Relaxed point defects in Pd6CuTe (C2/m)

Each is one defect in a periodic cell, named by the atoms that it adds and removes. Nearby atoms may have rearranged, and its site needn't be the most stable one. Unless it was free, the lattice is the bulk crystal's, which may come from another functional.

One Cu vacancy (Cu5Pd36Te6), relaxed in r2SCAN:
47
Lattice="0.6195 -6.1592 6.9916 -4.9001 -4.1061 -6.9845 8.5613 -4.1061 -0.0142" pbc="T T T"
Pd 4.35 -8.241 -4.574
Pd 0.137 -6.191 -4.474
Te 1.819 -8.165 -3.517
Te -2.484 -6.097 -3.456
Te 1.831 -4.106 -3.499
Te -2.45 -2.053 -3.492
Pd 3.346 -10.252 -2.659
Pd -0.924 -8.204 -2.634
Pd 3.54 -6.194 -2.635
Pd -0.73 -4.147 -2.604
Pd 5.114 -8.303 -1.745
Pd 0.851 -6.245 -1.701
Pd 5.126 -4.129 -1.597
Pd 0.7 -10.158 -1.523
Pd -3.53 -8.079 -1.509
Pd 0.815 -2.11 -1.541
Pd 2.421 -12.25 -0.908
Pd 6.768 -6.228 -0.932
Pd 2.522 -4.159 -0.915
Pd -1.931 -10.228 -0.847
Pd 2.553 -8.213 -0.842
Pd -1.703 -6.148 -0.812
Cu 4.253 -10.195 -0.002
Cu -0.014 -8.148 0.027
Cu 4.295 -6.224 -0.034
Cu 0.028 -4.176 -0.005
Cu 4.281 -2.053 -0.007
Pd 5.984 -8.224 0.805
Pd 1.727 -6.158 0.835
Pd 6.212 -4.144 0.84
Pd 1.759 -10.212 0.908
Pd -2.488 -8.144 0.925
Pd 1.86 -2.122 0.901
Pd 3.466 -12.262 1.534
Pd 7.811 -6.293 1.502
Pd 3.581 -4.214 1.516
Pd -0.845 -10.242 1.589
Pd 3.429 -8.127 1.694
Pd -0.833 -6.068 1.738
Pd 5.01 -10.225 2.597
Pd 0.741 -8.178 2.628
Pd 5.205 -6.167 2.627
Pd 0.935 -4.12 2.652
Te 6.764 -8.275 3.449
Te 2.462 -6.207 3.51
Pd 4.144 -8.18 4.467
Pd -0.069 -6.131 4.567

One Te vacancy (Cu6Pd36Te5), relaxed in r2SCAN:
47
Lattice="0.6195 -6.1592 6.9916 -4.9001 -4.1061 -6.9845 8.5613 -4.1061 -0.0142" pbc="T T T"
Pd 2.756 -6.279 -5.209
Pd 0.037 -6.128 -4.417
Pd 4.569 -8.167 -4.269
Pd 1.735 -8.17 -3.478
Te -2.472 -6.159 -3.414
Te 1.833 -4.305 -3.44
Pd 3.478 -10.185 -2.577
Pd -0.882 -4.057 -2.571
Pd 3.594 -6.189 -2.493
Pd -3.363 -8.166 -1.819
Pd 0.801 -10.204 -1.663
Pd 0.854 -6.179 -1.722
Pd 0.77 -2.071 -1.466
Pd 5.08 -8.242 -1.369
Pd -1.782 -10.237 -0.905
Pd 2.449 -8.196 -0.88
Pd 6.722 -6.1 -0.851
Pd 2.626 -12.294 -0.795
Pd -1.69 -6.183 -0.839
Pd 2.564 -4.068 -0.806
Cu -0.019 -8.209 -0.073
Cu 0.026 -4.159 -0.052
Cu 4.251 -14.316 0.033
Cu -0.02 -12.248 -0.025
Cu 4.31 -10.341 -0.002
Cu 4.261 -6.047 0.038
Pd -2.645 -8.245 0.776
Pd 5.883 -4.039 0.849
Pd 1.829 -10.254 0.874
Pd 1.729 -6.158 0.855
Pd 6.273 -8.219 1.045
Pd 1.789 -1.983 0.97
Pd 3.601 -8.185 1.469
Pd -0.769 -10.103 1.585
Pd -0.83 -6.396 1.684
Pd 7.699 -5.908 1.656
Pd 3.322 -4.099 1.823
Pd 5 -10.29 2.549
Pd 0.479 -4.083 2.495
Pd 5.05 -6.108 2.582
Pd 1.068 -8.237 2.695
Te -1.787 -8.149 3.478
Te 2.476 -6.049 3.474
Te 6.629 -8.059 3.673
Pd 3.934 -8.2 4.317
Pd -0.086 -6.165 4.433
Pd 5.754 -10.114 5.273
